Relaxed crystal structures

ThI2Cl2 (C2/m), relaxed in r2SCAN+rVV10:
{"group": "C2/m", "cell": {"a": 11.374, "b": 8.562, "c": 7.774, "beta": 92.63}, "sites": [["Th", "4i", 0.2036, 0, 0.4343], ["I", "4i", 0.0536, 0, 0.7625], ["I", "4i", 0.3381, 0, 0.1186], ["Cl", "8j", 0.1395, 0.3113, 0.3752]]}

ZrICl2 (Amm2), relaxed in r2SCAN+rVV10:
{"group": "Amm2", "cell": {"a": 6.232, "b": 11.271, "c": 7.187}, "sites": [["Zr", "4c", 0.2385, 0, 0], ["I", "2a", 0, 0, 0.3422], ["I", "2b", 0.5, 0, 0.6618], ["Cl", "4d", 0, 0.1581, 0.8588], ["Cl", "4e", 0.5, 0.1557, 0.1301]]}

Y2ICl2 (C2/m), relaxed in r2SCAN+rVV10:
{"group": "C2/m", "cell": {"a": 16.3, "b": 3.903, "c": 10.425, "beta": 119.64}, "sites": [["Y", "4i", 0.0845, 0, 0.9583], ["Y", "4i", 0.6372, 0, 0.2939], ["I", "4i", 0.4472, 0, 0.29], ["Cl", "4i", 0.7164, 0, 0.1163], ["Cl", "4i", 0.169, 0, 0.5106]]}

La2ICl2 (C2/m), relaxed in r2SCAN+rVV10:
{"group": "C2/m", "cell": {"a": 15.674, "b": 4.228, "c": 11.119, "beta": 115.58}, "sites": [["La", "4i", 0.0958, 0, 0.9497], ["La", "4i", 0.636, 0, 0.2856], ["Cl", "4i", 0.7282, 0, 0.1115], ["Cl", "4i", 0.4415, 0, 0.2428], ["I", "4i", 0.1362, 0, 0.5156]]}

Sc2ICl2 (C2/m), relaxed in r2SCAN+rVV10:
{"group": "C2/m", "cell": {"a": 15.097, "b": 3.674, "c": 10.211, "beta": 117.55}, "sites": [["Sc", "4i", 0.0833, 0, 0.9609], ["Sc", "4i", 0.6226, 0, 0.2693], ["Cl", "4i", 0.7142, 0, 0.113], ["Cl", "4i", 0.4431, 0, 0.2319], ["I", "4i", 0.1427, 0, 0.509]]}
